Relaxed point defects in LaRuTcSi2 (I-4m2)

Each is one defect in a periodic cell, named by the atoms that it adds and removes. Nearby atoms may have rearranged, and its site needn't be the most stable one. Unless it was free, the lattice is the bulk crystal's, which may come from another functional.

One La vacancy (La9Ru10Si20Tc10), relaxed in r2SCAN:
49
Lattice="-8.6001 4.3 0 -4.3 -8.6001 0 -8.6001 -4.3 9.8434" pbc="T T T"
La -4.306 -4.316 0.002
La -8.595 0.016 0.001
Si -6.443 -6.457 1.388
Si -10.756 -6.446 1.388
Si -10.763 -2.152 1.383
Si -6.449 -2.15 1.419
Si -2.138 -2.149 1.381
Tc -6.423 -8.605 2.442
Tc -10.779 -4.298 2.441
Tc -10.75 0 2.449
Ru -8.6 -6.452 2.452
Ru -12.898 -6.431 2.45
Tc -6.463 -4.306 2.455
Ru -12.903 -2.168 2.454
Ru -4.293 -2.162 2.451
Ru -8.608 -2.136 2.455
Tc -6.435 0.004 2.46
Si -8.572 -8.607 3.5
Si -12.902 -4.301 3.524
Si -8.627 -4.296 3.495
Si -12.903 -0.023 3.505
Si -8.598 0.028 3.5
La -15.039 -6.449 4.917
La -10.746 -6.435 4.921
La -15.048 -2.15 4.924
La -10.756 -2.162 4.923
La -6.463 -2.152 4.924
Si -12.902 -8.629 6.344
Si -8.599 -8.576 6.346
Si -12.875 -4.304 6.348
Si -8.597 -4.298 6.322
Si -12.927 0.006 6.337
Ru -15.063 -8.606 7.389
Ru -10.75 -8.6 7.398
Tc -12.895 -6.468 7.386
Tc -17.206 -6.435 7.387
Tc -8.599 -6.423 7.398
Ru -15.04 -4.292 7.391
Ru -10.729 -4.302 7.391
Tc -8.602 -2.178 7.403
Tc -12.901 -2.147 7.394
Ru -15.069 0.005 7.393
Si -15.051 -6.45 8.425
Si -19.355 -6.456 8.46
Si -10.745 -6.443 8.458
Si -10.75 -2.161 8.457
Si -15.053 -2.136 8.457
La -17.218 -8.592 9.84
La -12.883 -4.307 9.842

One Tc vacancy (La10Ru10Si20Tc9), relaxed in r2SCAN:
49
Lattice="-8.6001 4.3 0 -4.3 -8.6001 0 -8.6001 -4.3 9.8434" pbc="T T T"
La -12.902 -4.299 0.01
La -4.3 -4.296 0.015
La -8.603 0.002 0.016
Si -6.47 -6.451 1.401
Si -10.736 -6.445 1.411
Si -6.454 -2.156 1.403
Si -2.153 -2.151 1.415
Si -10.748 -2.147 1.395
Ru -12.909 -2.148 2.439
Tc -6.459 -8.596 2.46
Ru -12.893 -6.446 2.461
Ru -8.6 -6.448 2.465
Tc -10.744 -4.29 2.456
Tc -6.459 -4.308 2.462
Ru -8.604 -2.153 2.461
Ru -4.306 -2.153 2.471
Tc -10.747 -0.007 2.469
Tc -6.443 -0.001 2.451
Si -8.601 -8.598 3.522
Si -12.901 -4.283 3.498
Si -8.602 -4.298 3.526
Si -12.903 -0.016 3.506
Si -8.594 -0.002 3.517
La -15.048 -6.451 4.905
La -10.749 -6.452 4.903
La -15.02 -2.153 4.941
La -10.785 -2.144 4.941
La -6.452 -2.147 4.906
Si -12.889 -8.584 6.308
Si -8.612 -8.616 6.311
Si -8.603 -4.3 6.284
Si -12.904 -4.272 6.412
Si -12.901 -0.027 6.411
Ru -15.044 -8.593 7.384
Ru -10.751 -8.599 7.381
Tc -17.203 -6.463 7.402
Tc -8.587 -6.453 7.362
Tc -12.898 -6.438 7.403
Ru -15.06 -4.306 7.386
Ru -10.747 -4.305 7.38
Tc -8.613 -2.147 7.361
Ru -15.058 0.006 7.379
Si -15.024 -2.149 8.355
Si -10.777 -2.15 8.355
Si -15.051 -6.45 8.48
Si -10.735 -6.461 8.452
Si -19.366 -6.437 8.452
La -17.207 -8.628 9.815
La -12.902 -4.276 9.82

One Ru vacancy (La10Ru9Si20Tc10), relaxed in r2SCAN:
49
Lattice="-8.6001 4.3 0 -4.3 -8.6001 0 -8.6001 -4.3 9.8434" pbc="T T T"
La -12.901 -4.302 0.017
La -4.301 -4.298 0.017
Si -10.75 -6.453 1.406
Si -6.504 -6.445 1.407
Si -10.697 -2.156 1.405
Si -2.15 -2.15 1.388
Si -6.447 -2.148 1.403
Ru -4.291 -2.145 2.449
Tc -6.441 -8.586 2.457
Ru -8.607 -6.441 2.478
Tc -10.764 -4.291 2.467
Tc -6.432 -4.31 2.469
Ru -8.593 -2.158 2.473
Tc -10.755 -0.016 2.458
Tc -6.448 -0.001 2.463
Ru -8.608 2.144 2.45
Si -8.601 -8.6 3.522
Si -12.904 -4.349 3.516
Si -8.598 -4.298 3.536
Si -8.595 -0.004 3.519
Si -12.892 0.051 3.521
La -10.747 -6.467 4.941
La -6.448 -6.451 4.905
La -10.749 -2.15 4.908
La -6.452 -2.136 4.945
La -15.05 -6.45 4.951
Si -12.9 -8.612 6.344
Si -8.601 -8.597 6.336
Si -12.897 -4.298 6.324
Si -8.602 -4.293 6.339
Si -12.9 -0.001 6.327
Tc -12.901 -10.753 7.413
Ru -15.049 -8.608 7.383
Ru -10.752 -8.602 7.397
Tc -17.201 -6.451 7.385
Tc -12.895 -6.451 7.374
Tc -8.6 -6.446 7.383
Ru -15.048 -4.296 7.372
Ru -10.75 -4.296 7.384
Tc -12.897 -2.151 7.369
Ru -15.053 0.001 7.381
Si -19.349 -6.453 8.445
Si -15.044 -6.453 8.425
Si -10.749 -6.447 8.436
Si -10.755 -2.152 8.439
Si -15.047 -2.146 8.424
La -17.2 -8.602 9.811
La -17.183 -4.299 9.82
La -12.916 -4.303 9.818

One Si vacancy (La10Ru10Si19Tc10, net moment 1.2 μB), relaxed in r2SCAN:
49
Lattice="-8.6001 4.3 0 -4.3 -8.6001 0 -8.6001 -4.3 9.8434" pbc="T T T"
La -8.642 -4.283 0.024
La -4.306 -4.331 0.028
La -8.592 0.011 0.042
La -4.255 0.002 0.049
Si -10.77 -6.462 1.433
Si -6.48 -6.438 1.379
Si -10.791 -2.154 1.449
Si -2.163 -2.157 1.364
Si -6.449 -2.149 1.431
Ru -8.597 -6.45 2.481
Ru -12.963 -6.397 2.465
Tc -10.9 -4.318 2.535
Tc -6.469 -4.297 2.485
Ru -12.98 -2.195 2.472
Ru -8.628 -2.151 2.482
Ru -4.266 -2.141 2.472
Tc -10.759 0.008 2.484
Tc -6.408 -0.007 2.508
Tc -14.514 -4.303 2.552
Si -8.463 -8.6 3.493
Si -8.655 -4.297 3.528
Si -12.911 -0.002 3.548
Si -8.597 0.01 3.535
La -15.042 -6.454 4.95
La -10.783 -6.457 4.923
La -10.799 -2.153 4.905
La -6.45 -2.139 4.924
La -15.053 -2.144 4.953
Si -12.91 -8.608 6.315
Si -8.594 -8.606 6.336
Si -8.609 -4.297 6.322
Si -12.906 0.016 6.328
Si -12.922 -4.302 6.473
Ru -15.057 -8.597 7.392
Ru -10.755 -8.602 7.376
Tc -12.914 -6.466 7.406
Tc -17.204 -6.449 7.415
Tc -8.606 -6.45 7.383
Ru -15.068 -4.303 7.438
Ru -10.754 -4.299 7.401
Tc -12.912 -2.135 7.4
Tc -8.611 -2.15 7.383
Ru -15.06 0.005 7.387
Si -10.754 -6.463 8.446
Si -19.363 -6.442 8.444
Si -15.057 -6.461 8.479
Si -15.06 -2.143 8.462
Si -10.759 -2.139 8.451
La -8.609 -4.295 9.785
